Relaxed structures: BiPt on amorphous HfO2

The learned potential PET-MAD made the oxide and the electrode by melting and quenching. DFT then relaxed the atoms toward forces of 0.1 eV/Å.

A periodic stack of oxide and electrode (Bi24Hf42O84Pt24), relaxed in r2SCAN:
174
Lattice="10.5 0 0 0 10.5 0 0 0 26.9399" pbc="T T T"
O 0.317 0.23 0.168
O 7.97 1.016 0.16
Hf 3.775 1.989 0.235
O 4.935 3.758 0.185
O 2.681 5.913 0.256
O 5.387 8.564 0.579
Hf 6.399 10.326 0.569
Hf 7.408 2.92 0.688
O 9.403 3.535 0.731
Hf 6.887 6.955 0.672
O 2.604 8.483 1.025
O 0.392 5.517 1.12
O 7.961 8.866 1.087
O 4.906 6.426 1.317
O 0.064 8.309 1.269
O 5.77 1.709 1.461
O 3.114 0.614 1.593
Hf 0.987 3.651 1.618
O 8.591 6.22 1.683
Hf 1.206 10.074 1.81
O 3.087 3.134 1.973
Hf 1.549 6.939 2.014
O 6.62 4.305 2.207
Hf 4.646 4.556 2.188
O 0.867 1.728 2.434
O 5.985 10.024 2.647
O 8.027 2.376 2.731
Hf 8.977 8.142 2.773
Hf 4.969 8.194 2.751
O 9.81 10.172 2.84
O 6.774 7.355 2.87
O 1.862 5.038 3.076
Hf 8.295 4.662 3.256
O 3.117 7.503 3.358
Hf 6.261 1.353 3.456
Hf 3.042 1.583 3.493
Hf 9.682 1.486 3.686
O 10.101 3.679 3.68
O 0.329 7.567 3.661
O 4.876 2.956 3.775
O 4.732 5.614 3.879
O 2 10.293 3.871
O 8.768 6.379 4.202
O 4.615 0.644 4.584
O 8.215 8.777 4.614
O 7.804 1.009 4.728
O 5.215 8.178 4.826
O 2.007 2.471 4.893
Hf 1.361 4.324 4.88
O 7.056 4.681 4.881
Hf 6.921 6.894 5.204
Hf 3.635 6.931 5.256
O 10.228 0.762 5.486
Hf 5.112 4.244 5.506
Hf 10.084 7.165 5.639
O 3.097 4.96 5.705
Hf 1.468 9.915 5.778
O 1.998 7.949 5.876
Hf 8.45 10.098 6.035
O 0.292 5.415 6.115
O 5.358 6.101 6.352
O 10.228 9.022 6.523
Hf 4.864 0.657 6.553
O 5.134 2.58 6.631
O 8.252 7.15 6.614
O 2.98 0.067 6.856
O 6.622 10.252 6.865
Bi 9.873 0.772 9.145
Bi 0.713 4.361 9.339
Bi 9.677 8.048 9.38
Bi 7.791 4.348 9.554
Bi 6.1 0.65 9.854
Bi 3.954 5.414 10.045
Bi 3.423 8.792 10.156
Pt 5.589 3.305 10.805
Pt 0.845 9.666 10.899
Pt 8.14 2.118 11.044
Pt 9.63 5.922 10.982
Pt 8.35 9.784 11.017
Pt 0.421 2.254 11.118
Bi 3.151 2.167 11.324
Pt 5.731 9.043 11.629
Pt 1.918 4.683 11.805
Pt 4.05 6.903 12.39
Bi 1.173 7.331 12.442
Bi 8.078 7.544 12.634
Bi 9.314 3.917 12.791
Bi 7.207 0.661 13.325
Bi 5.611 4.652 13.428
Bi 0.602 0.525 13.543
Bi 3.95 9.488 13.717
Pt 3.132 1.655 13.946
Pt 10.155 8.446 14.439
Bi 1.899 4.04 14.501
Pt 6.185 7.119 14.763
Pt 5.541 2.124 15.15
Pt 7.815 3.862 15.068
Pt 3.563 6.878 15.174
Pt 8.817 6.39 15.336
Pt 8.911 0.056 15.401
Pt 5.963 9.94 15.518
Pt 10.268 2.476 15.648
Pt 0.938 6.447 15.714
Pt 1.931 8.987 15.672
Pt 4.258 4.369 15.869
Pt 3.502 0.625 16.41
Bi 7.845 8.494 16.844
Bi 7.712 1.904 16.945
Bi 6.566 5.43 16.964
Bi 0.787 0.4 17.283
Bi 10.093 4.627 17.306
Bi 4.247 8.635 17.3
Pt 2.05 2.912 17.381
Bi 2.712 5.685 17.744
Bi 4.682 2.441 17.933
Hf 2.047 2.48 20.011
O 3.492 1.202 20.147
O 8.021 4.849 20.058
O 0.611 6.135 20.076
O 8.401 8.078 20.465
Hf 9.187 6.335 20.73
O 6.414 10.328 20.82
O 0.432 1.967 20.935
O 2.7 4.08 20.932
O 5.517 2.955 21.396
Hf 4.936 0.898 21.525
Hf 7.208 4.125 21.717
Hf 1.837 5.956 21.675
Hf 7.801 9.349 21.864
O 9.942 9.884 21.855
O 3.885 6.098 22.094
O 8.862 3.284 22.4
O 7.885 5.94 22.358
O 10.407 6.166 22.475
O 3.964 9.77 22.485
Hf 10.042 1.31 22.565
O 1.993 7.844 22.569
Hf 3.981 3.88 22.682
O 8.107 0.756 22.829
O 3.536 1.931 22.913
O 6.186 8.081 22.965
Hf 4.083 7.84 23.179
O 5.886 4.586 23.336
O 1.866 4.654 23.319
Hf 0.397 8.831 23.353
O 8.816 8.322 23.491
O 5.764 0.824 23.554
Hf 9.976 4.558 23.622
O 1.134 0.243 23.69
O 0.117 2.682 24.142
Hf 7.499 7.018 24.139
Hf 3.969 0.345 24.301
O 8.396 5.142 24.703
Hf 7.385 0.909 24.769
O 3.949 3.819 24.807
O 3.304 6.556 24.786
O 9.431 0.425 24.977
O 3.919 8.923 24.991
O 0.306 8.515 25.283
Hf 5.883 4.461 25.36
Hf 2.322 4.921 25.414
O 0.331 5.218 25.38
Hf 0.762 1.328 25.456
O 7.051 2.808 25.497
O 5.882 6.598 25.606
O 7.272 9.58 25.618
O 2.716 1.046 25.71
O 5.155 0.775 26.106
O 8.473 7.264 26.128
Hf 9.337 9.296 26.368
Hf 3.826 7.528 26.557
O 1.728 3.111 26.692
Hf 9.327 5.44 26.725
O 7.277 4.951 26.903

A periodic stack of oxide and electrode (Bi24Hf42O84Pt24), relaxed in r2SCAN:
174
Lattice="10.5 0 0 0 10.5 0 0 0 26.5551" pbc="T T T"
O 5.101 3.742 0.044
Hf 0.779 0.729 0.382
Hf 4.474 5.77 0.535
O 2.663 7.673 0.51
O 0.283 9.27 0.491
O 8.966 0.707 0.627
O 7.015 9.311 0.738
Hf 7.555 3.879 0.775
O 8.917 7.488 0.792
O 6.606 5.616 0.931
Hf 3.497 2.85 1.144
O 4.973 1.146 1.267
Hf 0.683 7.477 1.363
O 4.998 7.446 1.647
O 1.547 3.482 1.661
Hf 7.042 7.518 1.732
O 2.247 10.448 1.742
Hf 3.794 9.175 1.777
O 9.323 3.584 1.895
O 3.935 4.704 2.128
O 6.992 2.565 2.19
O 0.291 1.167 2.362
Hf 8.811 1.529 2.557
O 0.29 5.983 2.714
O 10.251 8.516 3.043
O 2.336 8.225 3.073
Hf 5.645 1.422 3.24
O 3.803 2.397 3.151
O 7.408 0.325 3.283
Hf 0.37 3.978 3.41
O 6.938 8.319 3.495
O 4.58 10.016 3.472
Hf 0.959 10.107 3.486
O 7.577 5.893 3.639
Hf 4.007 4.234 4.118
O 9.017 2.663 4.266
O 2.155 4.967 4.297
Hf 9.701 6.94 4.328
O 9.736 0.18 4.542
O 5.916 3.299 4.547
O 4.567 6.156 4.54
Hf 2.528 6.991 4.646
O 1.049 2.604 4.775
O 9.73 4.972 4.908
O 2.256 0.118 4.983
Hf 7.792 4.252 4.975
Hf 6.383 6.974 5.04
Hf 7.65 9.751 5.045
O 5.923 0.799 5.28
O 0.769 7.289 5.421
O 8.411 7.914 5.498
Hf 4.26 9.85 5.511
O 5.974 8.781 5.902
Hf 9.418 1.619 6.042
O 3.763 3.235 5.956
O 3.351 8.173 5.965
Hf 2.217 1.815 6.108
O 6.925 5.508 6.228
Hf 5.546 2.346 6.547
O 7.685 2.805 6.51
O 8.299 0.18 6.675
O 3.985 0.861 6.845
O 0.575 1.564 7.236
Bi 1.382 7.881 8.538
Bi 8.79 7.904 8.836
Bi 2.694 4.242 8.88
Pt 4.993 2.83 9.244
Bi 4.455 9.295 9.244
Bi 0.768 0.524 9.524
Bi 9.338 3.925 9.965
Bi 5.719 5.406 10.016
Pt 3.205 6.721 10.095
Pt 3.295 1.004 10.355
Bi 7.129 1.648 10.399
Pt 8.939 10.126 10.474
Pt 1.333 3.015 10.838
Pt 8.24 6.266 11.036
Pt 0.079 7.932 11.049
Bi 6.757 8.648 11.274
Bi 1.181 5.6 11.949
Bi 2.591 8.912 11.938
Pt 9.493 1.984 12.032
Pt 4.228 5.425 12.314
Bi 4.132 2.7 12.381
Pt 1.54 0.905 12.702
Bi 7.904 4.396 13.029
Pt 6.809 1.775 13.183
Pt 6.335 6.846 13.254
Bi 9.765 9.718 13.295
Bi 5.514 9.942 14.024
Pt 3.857 7.583 14.058
Pt 1.024 7.73 14.081
Bi 0.406 2.883 14.374
Pt 10.057 5.495 14.379
Pt 2.377 5.219 14.512
Pt 5.033 4.992 14.932
Pt 7.629 8.713 15.023
Bi 2.663 0.377 15.212
Pt 8.533 0.944 15.27
Pt 7.629 5.918 15.487
Bi 6.231 2.643 15.797
Pt 8.717 3.526 16.06
Pt 0.413 9.892 16.218
Pt 9.701 7.464 16.327
Bi 5.456 7.339 16.354
Bi 3.124 3.401 16.489
Bi 1.891 7.143 16.626
Pt 0.774 4.605 17.273
Bi 8.424 9.615 17.428
Bi 10.284 1.811 17.613
Bi 8.825 5.514 18
O 3.52 5.061 19.623
O 1.179 0.076 19.724
O 1.135 7.05 19.761
Hf 1.644 5.097 19.899
O 3.965 1.645 19.997
O 8.974 8.543 20.285
O 1.207 3.077 20.54
Hf 0.601 8.806 20.506
O 7.582 1.233 20.716
O 4.631 7.632 20.656
Hf 2.231 1.309 20.869
O 6.012 3.742 20.92
Hf 4.962 5.657 20.851
Hf 5.639 1.652 21.19
O 9.372 4.738 21.342
O 5.895 10.073 21.376
Hf 8.041 9.922 21.47
O 6.89 5.997 21.608
Hf 8.869 6.818 21.686
Hf 4.219 9.128 21.845
O 2.122 9.351 21.825
O 1.749 5.11 22.031
O 0.081 7.661 22.213
O 9.895 10.147 22.247
Hf 7.545 4.048 22.316
O 3.831 0.817 22.367
Hf 0.376 3.616 22.439
O 7.564 8.223 22.58
O 4.346 5.787 22.67
O 1.429 1.859 22.818
O 6.451 2.338 23.002
O 9.088 2.858 23.268
O 8.633 5.903 23.475
Hf 6.255 6.875 23.643
O 4.809 8.459 23.593
Hf 0.579 9.134 23.605
Hf 2.719 5.368 23.92
O 3.647 3.385 23.958
O 6.475 4.766 23.951
O 2.008 7.287 24.131
Hf 2.923 1.406 24.153
O 0.941 4.316 24.303
Hf 5.513 3.141 24.633
O 2.311 9.944 24.569
O 9.782 8.151 24.774
O 7.635 0.013 24.945
O 4.845 1.194 24.888
Hf 8.898 1.708 24.925
O 10.264 0.149 24.969
O 4.47 6.462 25.147
Hf 3.392 8.276 25.182
O 7.196 7.32 25.32
Hf 8.988 6.373 25.387
O 7.152 2.377 25.893
O 10.428 2.399 26.022
O 8.914 4.455 25.966
O 2.455 1.805 26.199
O 2.735 4.774 26.196
Hf 8.839 9.339 26.205
Hf 6.021 0.316 26.26
Hf 0.752 4.201 26.41
O 0.344 6.161 26.425
O 4.496 9.482 26.411

A periodic stack of oxide and electrode (Bi24Hf42O84Pt24), relaxed in r2SCAN:
174
Lattice="10.5 0 0 0 10.5 0 0 0 27.4304" pbc="T T T"
Hf 8.559 4.57 0.038
Hf 3.441 9.046 -0.002
Hf 5.847 1.638 0.069
Hf 8.793 9.129 0.298
Hf 5.836 6.601 0.42
O 2.094 0.119 0.567
O 4.661 0.102 0.741
O 10.155 7.653 0.774
O 1.676 5.06 0.967
O 7.109 8.336 0.986
O 2.225 7.783 1.182
O 7.261 0.665 1.265
O 5.288 3.016 1.367
O 7.258 5.437 1.491
O 4.674 8.137 1.534
O 9.746 4.65 1.625
O 4.202 5.566 1.553
O 0.175 2.012 1.731
O 2.828 2.885 1.731
O 9.79 9.871 1.955
Hf 5.954 9.711 2.333
Hf 2.967 0.819 2.375
Hf 0.97 3.808 2.42
Hf 8.811 1.196 2.57
Hf 0.474 8.22 2.644
Hf 4.417 3.88 2.941
O 7.964 2.962 3.014
Hf 3.755 7.092 3.079
O 2.043 9.661 3.145
O 4.674 0.489 3.195
Hf 8.401 4.978 3.214
O 9.495 6.87 3.325
O 1.743 6.728 3.479
O 7.537 10.285 3.604
O 5.099 5.597 3.836
O 2.498 4.264 3.875
O 5.237 8.492 3.899
O 2.182 1.611 4.082
O 10.165 3.964 4.063
O 9.719 1.034 4.451
O 0.019 8.884 4.592
O 4.817 2.906 4.656
O 7.789 5.818 4.967
Hf 1.348 10.372 5.005
O 3.512 7.146 5.202
Hf 9.221 7.308 5.307
Hf 1.892 5.79 5.359
Hf 7.977 0.044 5.512
Hf 10.01 2.686 5.671
Hf 2.752 2.854 5.745
Hf 4.711 8.939 5.786
Hf 5.32 5.693 5.887
O 6.024 0.129 5.988
O 2.888 9.725 5.972
O 1.085 3.952 6.202
O 0.273 6.561 6.174
O 0.978 1.462 6.298
O 8.122 1.99 6.289
Hf 5.828 2.324 6.321
O 3.494 4.814 6.273
O 8.389 8.84 6.276
O 5.622 7.454 6.706
O 6.192 4.177 6.779
O 4.015 2.066 7.016
Bi 2.057 0.583 9.421
Bi 5.995 2.096 9.534
Bi 4.926 8.896 9.526
Bi 2.067 4.882 10.195
Bi 8.048 10.113 10.504
Bi 6.623 5.331 10.571
Pt 4.145 6.534 10.793
Pt 4.46 3.725 11.01
Bi 0.061 7.846 11.044
Pt 2.543 8.905 11.026
Pt 4.363 0.607 11.102
Pt 1.934 2.389 11.394
Pt 0.25 0.063 11.54
Bi 9.653 2.713 11.544
Pt 6.485 7.912 11.528
Pt 6.805 1.696 12.09
Pt 2.492 4.587 12.901
Pt 8.538 8.937 12.969
Bi 2.497 0.333 13.293
Bi 3.242 7.144 13.321
Pt 9.071 1.063 13.619
Bi 0.016 5.685 13.635
Bi 6.029 9.996 13.572
Bi 4.953 3.245 13.72
Pt 0.745 8.501 13.676
Bi 7.035 6.387 13.818
Pt 0.832 2.633 13.922
Bi 8.302 3.253 15.126
Pt 4.651 5.669 15.248
Pt 0.456 0.276 15.508
Pt 2.935 3.048 15.569
Bi 9.008 8.635 15.651
Pt 3.087 0.211 15.996
Pt 3.245 7.936 15.976
Pt 5.847 8.129 16.021
Pt 0.259 4.139 16.076
Pt 0.631 7.001 16.139
Pt 5.691 0.456 16.238
Pt 8.372 0.724 16.278
Pt 5.78 3.403 16.426
Bi 2.654 5.31 17.224
Bi 1.399 9.194 17.565
Bi 0.018 1.953 17.67
Bi 6.285 5.853 17.678
Bi 3.973 1.948 17.868
Bi 9.388 5.621 17.858
Bi 7.03 9.554 18.135
Bi 7.351 2.269 18.429
O 1.931 0.737 20.279
O 0.344 7.828 20.519
O 3.276 8.737 20.893
Hf 1.4 9.428 21.045
O 3.757 3.489 21.122
O 4.866 0.519 21.169
O 7.717 0.864 21.448
Hf 3.226 1.603 21.442
O 7.002 8.508 21.358
O 8.842 5.672 21.481
O 6.953 3.458 21.702
O 5.209 6.656 21.746
O 10.133 2.729 21.75
Hf 4.964 8.98 21.756
O 10.204 10.318 21.857
Hf 3.825 5.177 22.104
O 1.977 5.717 22.128
Hf 0.225 6.69 22.105
Hf 7.182 6.717 22.268
Hf 6.209 1.725 22.391
Hf 8.326 9.796 22.405
Hf 8.701 3.91 22.454
O 2.114 0.387 22.871
O 8.998 7.715 23.028
O 1.223 8.288 22.996
Hf 0.159 1.419 23.093
O 4.269 1.85 23.323
O 6.338 10.22 23.261
O 4.119 8.776 23.592
O 4.588 4.673 23.842
O 7.477 5.207 23.801
O 1.641 2.864 23.882
O 10.202 5.47 23.866
O 9.009 0.421 24.012
O 6.843 2.527 24.23
O 9.495 2.908 24.198
O 6.759 7.686 24.155
Hf 2.244 9.291 24.339
Hf 3.091 1.744 24.906
Hf 8.66 6.746 24.903
Hf 5.697 9.276 24.953
Hf 6.03 4.296 25.083
Hf 0.573 4.099 25.152
O 1.259 0.518 25.259
Hf 8.339 1.657 25.458
O 3.792 10.317 25.555
O 8.969 8.356 25.914
O 6.695 0.336 25.979
O 2.115 5.264 25.955
O 2.039 8.181 26.043
O 4.526 2.669 26.123
O 7.322 5.846 26.325
O 9.939 5.662 26.359
O 1.979 2.751 26.493
O 5.027 8.053 26.481
O 9.885 3.031 26.598
O 4.929 5.189 26.618
O 7.264 3.082 26.736
O 9.371 0.477 26.877
Hf 0.668 1.308 27.205
Hf 1.154 6.678 27.224
Hf 3.313 4.185 27.353
